Relaxed crystal structures

TaRe3Al4 (P4mm), relaxed in r2SCAN:
{"group": "P4mm", "cell": {"a": 4.461, "c": 5.929}, "sites": [["Ta", "1a", 0, 0, 0.145], ["Re", "1b", 0.5, 0.5, 0.1555], ["Re", "2c", 0.5, 0, 0.8974], ["Al", "2c", 0.5, 0, 0.4065], ["Al", "1a", 0, 0, 0.6604], ["Al", "1b", 0.5, 0.5, 0.6591]]}

WRe3Al4 (P4mm), relaxed in r2SCAN:
{"group": "P4mm", "cell": {"a": 4.392, "c": 5.958}, "sites": [["W", "1a", 0, 0, 0.129], ["Re", "1b", 0.5, 0.5, 0.1427], ["Re", "2c", 0.5, 0, 0.8756], ["Al", "2c", 0.5, 0, 0.3817], ["Al", "1a", 0, 0, 0.6384], ["Al", "1b", 0.5, 0.5, 0.6378]]}

WIrAl2 (P4/nmm), relaxed in r2SCAN:
{"group": "P4/nmm", "origin": 2, "cell": {"a": 3.177, "c": 11.511}, "sites": [["W", "2c", 0.25, 0.25, 0.0592], ["Ir", "2c", 0.25, 0.25, 0.3262], ["Al", "2c", 0.25, 0.25, 0.8052], ["Al", "2c", 0.25, 0.25, 0.565]]}

ReOsAl2 (P4/nmm), relaxed in r2SCAN:
{"group": "P4/nmm", "origin": 2, "cell": {"a": 3.079, "c": 11.738}, "sites": [["Re", "2c", 0.25, 0.25, 0.0604], ["Os", "2c", 0.25, 0.25, 0.3233], ["Al", "2c", 0.25, 0.25, 0.798], ["Al", "2c", 0.25, 0.25, 0.5647]]}

W3Re3Os2Al8 (P4mm), relaxed in r2SCAN:
{"group": "P4mm", "cell": {"a": 4.473, "c": 11.538}, "sites": [["W", "2c", 0.5, 0, 0], ["W", "1a", 0, 0, 0.1313], ["Re", "1b", 0.5, 0.5, 0.1352], ["Al", "2c", 0.5, 0, 0.2572], ["Al", "1a", 0, 0, 0.3853], ["Al", "1b", 0.5, 0.5, 0.385], ["Os", "2c", 0.5, 0, 0.5022], ["Al", "1a", 0, 0, 0.6176], ["Al", "1b", 0.5, 0.5, 0.6175], ["Al", "2c", 0.5, 0, 0.7454], ["Re", "1a", 0, 0, 0.866], ["Re", "1b", 0.5, 0.5, 0.8667]]}

Re2Os2IrAl5 (P4mm), relaxed in r2SCAN:
{"group": "P4mm", "cell": {"a": 4.313, "c": 14.822}, "sites": [["Re", "2c", 0.5, 0, 0], ["Re", "1a", 0, 0, 0.0986], ["Re", "1b", 0.5, 0.5, 0.0988], ["Al", "2c", 0.5, 0, 0.2097], ["Os", "1a", 0, 0, 0.3055], ["Ir", "1b", 0.5, 0.5, 0.3061], ["Al", "2c", 0.5, 0, 0.4046], ["Ir", "1a", 0, 0, 0.5084], ["Os", "1b", 0.5, 0.5, 0.5088], ["Al", "2c", 0.5, 0, 0.5974], ["Al", "1a", 0, 0, 0.7038], ["Al", "1b", 0.5, 0.5, 0.7019], ["Os", "2c", 0.5, 0, 0.7894], ["Al", "1a", 0, 0, 0.8883], ["Al", "1b", 0.5, 0.5, 0.8879]]}

Re4Os3Ir3Al10 (P4mm), relaxed in r2SCAN:
{"group": "P4mm", "cell": {"a": 4.301, "c": 14.879}, "sites": [["Re", "2c", 0.5, 0, 0], ["Re", "1a", 0, 0, 0.1009], ["Re", "1b", 0.5, 0.5, 0.1007], ["Al", "2c", 0.5, 0, 0.2081], ["Ir", "1a", 0, 0, 0.3078], ["Ir", "1b", 0.5, 0.5, 0.3078], ["Al", "2c", 0.5, 0, 0.4077], ["Ir", "1a", 0, 0, 0.5089], ["Os", "1b", 0.5, 0.5, 0.5096], ["Al", "2c", 0.5, 0, 0.5993], ["Al", "1a", 0, 0, 0.7055], ["Al", "1b", 0.5, 0.5, 0.7035], ["Os", "2c", 0.5, 0, 0.7902], ["Al", "1a", 0, 0, 0.8897], ["Al", "1b", 0.5, 0.5, 0.8892]]}

Re3OsIrAl5 (P4mm), relaxed in r2SCAN:
{"group": "P4mm", "cell": {"a": 4.352, "c": 14.709}, "sites": [["Re", "2c", 0.5, 0, 0], ["Re", "1a", 0, 0, 0.0965], ["Re", "1b", 0.5, 0.5, 0.0961], ["Al", "2c", 0.5, 0, 0.208], ["Re", "1a", 0, 0, 0.3003], ["Ir", "1b", 0.5, 0.5, 0.3023], ["Al", "2c", 0.5, 0, 0.4035], ["Ir", "1a", 0, 0, 0.5072], ["Re", "1b", 0.5, 0.5, 0.5062], ["Al", "2c", 0.5, 0, 0.5955], ["Al", "1a", 0, 0, 0.7023], ["Al", "1b", 0.5, 0.5, 0.6987], ["Os", "2c", 0.5, 0, 0.7892], ["Al", "1a", 0, 0, 0.8869], ["Al", "1b", 0.5, 0.5, 0.8859]]}

WRe3OsAl5 (P4mm), relaxed in r2SCAN:
{"group": "P4mm", "cell": {"a": 4.379, "c": 14.832}, "sites": [["Os", "1a", 0, 0, 0], ["Os", "1b", 0.5, 0.5, -0.0009], ["Al", "2c", 0.5, 0, 0.0982], ["W", "1a", 0, 0, 0.2106], ["Re", "1b", 0.5, 0.5, 0.2077], ["Re", "2c", 0.5, 0, 0.3109], ["Al", "1a", 0, 0, 0.4064], ["Al", "1b", 0.5, 0.5, 0.4073], ["Al", "2c", 0.5, 0, 0.5104], ["W", "1a", 0, 0, 0.6125], ["Re", "1b", 0.5, 0.5, 0.6072], ["Re", "2c", 0.5, 0, 0.7136], ["Al", "1a", 0, 0, 0.8114], ["Al", "1b", 0.5, 0.5, 0.8116], ["Al", "2c", 0.5, 0, 0.914]]}
